Relaxed crystal structures

Zn3HfO5 (P63/mmc), relaxed in r2SCAN:
{"group": "P6_3/mmc", "cell": {"a": 3.321, "c": 22.375}, "sites": [["Zn", "2c", "1/3", "2/3", 0.25], ["Zn", "4f", "1/3", "2/3", 0.64], ["Hf", "2a", 0, 0, 0], ["O", "2d", "1/3", "2/3", 0.75], ["O", "4e", 0, 0, 0.1364], ["O", "4f", "1/3", "2/3", 0.5393]]}

Zn3HfO5 (Pca21), relaxed in r2SCAN:
{"group": "Pca2_1", "cell": {"a": 5.466, "b": 14.481, "c": 5.183}, "sites": [["Hf", "4a", 0.049, 0.0746, 0.25], ["O", "4a", 0.7577, 0.0261, -0.0171], ["O", "4a", 0.3642, 0.1328, 0.1082], ["Zn", "4a", 0.5692, 0.2203, 0.2821], ["O", "4a", 0.9101, 0.2093, 0.1642], ["Zn", "4a", 0.0774, 0.3251, 0.2834], ["O", "4a", 0.417, 0.3344, 0.1628], ["Zn", "4a", 0.5795, 0.4463, 0.2859], ["O", "4a", 0.9199, 0.4402, 0.1658]]}

Zn3HfO5 (Pbcm), relaxed in r2SCAN:
{"group": "Pbcm", "cell": {"a": 5.536, "b": 5.505, "c": 14.23}, "sites": [["Hf", "4c", 0.8624, 0.25, 0], ["O", "8e", 0.155, 0.0815, 0.0597], ["Zn", "8e", 0.3459, 0.2876, 0.1402], ["O", "8e", 0.6755, 0.1466, 0.1311], ["Zn", "4d", 0.8424, 0.2905, 0.25], ["O", "4d", 0.1736, 0.1544, 0.25]]}

Zn3HfO5 (Pca21), relaxed in r2SCAN:
{"group": "Pca2_1", "cell": {"a": 5.426, "b": 29.472, "c": 5.159}, "sites": [["O", "4a", 0.8715, 0.0128, 0.1175], ["Hf", "4a", 0.5403, 0.045, 0.2467], ["O", "4a", 0.2396, 0.0736, -0.0166], ["O", "4a", 0.7433, 0.0924, -0.0032], ["Hf", "4a", 0.0476, 0.1207, 0.2525], ["O", "4a", 0.3641, 0.1501, 0.108], ["Zn", "4a", 0.5661, 0.193, 0.2829], ["O", "4a", 0.9085, 0.1869, 0.164], ["Zn", "4a", 0.0749, 0.2446, 0.2807], ["O", "4a", 0.4173, 0.2491, 0.1612], ["Zn", "4a", 0.5788, 0.3041, 0.2841], ["O", "4a", 0.9222, 0.3019, 0.1654], ["Zn", "4a", 0.0786, 0.3586, 0.2817], ["O", "4a", 0.4223, 0.3599, 0.1633], ["Zn", "4a", 0.5795, 0.4159, 0.2825], ["O", "4a", 0.9234, 0.4152, 0.1642], ["Zn", "4a", 0.0795, 0.4716, 0.2821], ["O", "4a", 0.4233, 0.4721, 0.1638]]}

Zn3HfO5 (Pc), relaxed in r2SCAN:
{"group": "Pc", "cell": {"a": 29.419, "b": 5.41, "c": 5.21, "beta": 91.52}, "sites": [["O", "2a", 0.0125, 0.6013, 0.395], ["Hf", "2a", 0.0457, 0.2945, 0.2524], ["O", "2a", 0.0721, 0.9859, 1.004], ["O", "2a", 0.0931, 0.516, 0.0266], ["Hf", "2a", 0.1197, 0.8009, 0.282], ["O", "2a", 0.1483, 0.1179, 0.146], ["Zn", "2a", 0.1917, 0.3182, 0.3284], ["O", "2a", 0.1862, 0.6613, 0.2066], ["Zn", "2a", 0.2437, 0.826, 0.3358], ["O", "2a", 0.2478, 0.1684, 0.2137], ["Zn", "2a", 0.3029, 0.3291, 0.3481], ["O", "2a", 0.3009, 0.6725, 0.2257], ["Zn", "2a", 0.3575, 0.8289, 0.354], ["O", "2a", 0.3586, 0.1724, 0.2323], ["Zn", "2a", 0.4146, 0.3296, 0.3633], ["O", "2a", 0.4139, 0.6734, 0.2414], ["Zn", "2a", 0.4702, 0.8296, 0.3711], ["O", "2a", 0.4707, 0.1733, 0.2494], ["O", "2a", 0.9856, 0.1003, 0.2546], ["Hf", "2a", 0.9522, 0.7927, 0.4027], ["O", "2a", 0.9256, 0.4992, 0.1406], ["O", "2a", 0.904, 1.0062, 0.1354], ["Hf", "2a", 0.8774, 0.2991, 0.3972], ["O", "2a", 0.8482, 0.6154, 0.2482], ["Zn", "2a", 0.8054, 0.8169, 0.4203], ["O", "2a", 0.8111, 0.1596, 0.2997], ["Zn", "2a", 0.7536, 0.3254, 0.4118], ["O", "2a", 0.7492, 0.6677, 0.2883], ["Zn", "2a", 0.6943, 0.8289, 0.4064], ["O", "2a", 0.6963, 0.1722, 0.2846], ["Zn", "2a", 0.6397, 0.3287, 0.3959], ["O", "2a", 0.6385, 0.6723, 0.2739], ["Zn", "2a", 0.5826, 0.8296, 0.3882], ["O", "2a", 0.5832, 0.1733, 0.2665], ["Zn", "2a", 0.5269, 0.3296, 0.3795], ["O", "2a", 0.5265, 0.6732, 0.2577]]}

Zn3HfO5 (Pca21), relaxed in r2SCAN:
{"group": "Pca2_1", "cell": {"a": 5.687, "b": 28.891, "c": 5.239}, "sites": [["O", "4a", 0.8586, 0.0048, 0.0633], ["Hf", "4a", 0.5715, 0.0427, 0.2346], ["O", "4a", 0.8465, 0.0828, 0.4155], ["O", "4a", 0.3522, 0.0875, 0.4151], ["Hf", "4a", 0.0799, 0.1275, 0.2434], ["O", "4a", 0.3665, 0.1598, 0.078], ["Zn", "4a", 0.5807, 0.1986, 0.2591], ["O", "4a", 0.9057, 0.1907, 0.1342], ["Zn", "4a", 0.0859, 0.2484, 0.2631], ["O", "4a", 0.413, 0.2541, 0.1407], ["Zn", "4a", 0.5866, 0.3079, 0.2681], ["O", "4a", 0.9152, 0.3048, 0.1465], ["Zn", "4a", 0.0851, 0.3608, 0.2664], ["O", "4a", 0.4137, 0.3625, 0.1449], ["Zn", "4a", 0.5852, 0.4175, 0.2674], ["O", "4a", 0.9143, 0.4165, 0.1462], ["Zn", "4a", 0.0849, 0.472, 0.267], ["O", "4a", 0.4139, 0.4727, 0.1458]]}

Zn3HfO5 (P21/c), relaxed in r2SCAN:
{"group": "P2_1/c", "cell": {"a": 29.414, "b": 5.421, "c": 5.219, "beta": 91.84}, "sites": [["Zn", "4e", 0.0303, 0.0827, 0.1949], ["Zn", "4e", 0.0852, 0.5806, 0.1975], ["Zn", "4e", 0.1424, 0.0798, 0.2078], ["Zn", "4e", 0.1968, 0.5797, 0.2158], ["Zn", "4e", 0.2559, 0.0766, 0.2299], ["Zn", "4e", 0.3079, 0.5686, 0.2397], ["Hf", "4e", 0.3796, 0.0512, 0.2885], ["Hf", "4e", 0.4534, 0.545, 0.3206], ["O", "4e", 0.0296, 0.0772, 0.8068], ["O", "4e", 0.086, 0.5772, 0.8202], ["O", "4e", 0.1412, 0.0777, 0.8303], ["O", "4e", 0.1988, 0.5778, 0.8388], ["O", "4e", 0.2517, 0.0818, 0.8524], ["O", "4e", 0.3132, 0.5888, 0.8617], ["O", "4e", 0.3511, 0.1324, 0.9238], ["O", "4e", 0.406, 0.7337, 0.0444], ["O", "4e", 0.4273, 0.2352, 0.5679], ["O", "4e", 0.4861, 0.6461, 0.681]]}

Zn3HfO5 (Pnma), relaxed in r2SCAN:
{"group": "Pnma", "cell": {"a": 5.434, "b": 3.31, "c": 46.84}, "sites": [["Hf", "4c", 0.8845, 0.25, 0.0508], ["Hf", "4c", 0.3878, 0.75, 0.0298], ["O", "4c", 0.2704, 0.25, 0.0561], ["O", "4c", 0.02, 0.75, 0.027], ["O", "4c", 0.662, 0.75, 0.0614], ["O", "4c", 0.6077, 0.25, 0.0164], ["Zn", "4c", 0.2963, 0.25, 0.0987], ["O", "4c", 0.9249, 0.25, 0.0963], ["Zn", "4c", 0.7785, 0.75, 0.1131], ["O", "4c", 0.4115, 0.75, 0.1162], ["Zn", "4c", 0.2679, 0.75, 0.1553], ["O", "4c", 0.9006, 0.75, 0.1537], ["Zn", "4c", 0.7696, 0.25, 0.1719], ["O", "4c", 0.4004, 0.25, 0.1729], ["Zn", "4c", 0.2678, 0.25, 0.2124], ["O", "4c", 0.8988, 0.25, 0.2118], ["Zn", "4c", 0.7679, 0.75, 0.2299], ["O", "4c", 0.3988, 0.75, 0.2304]]}
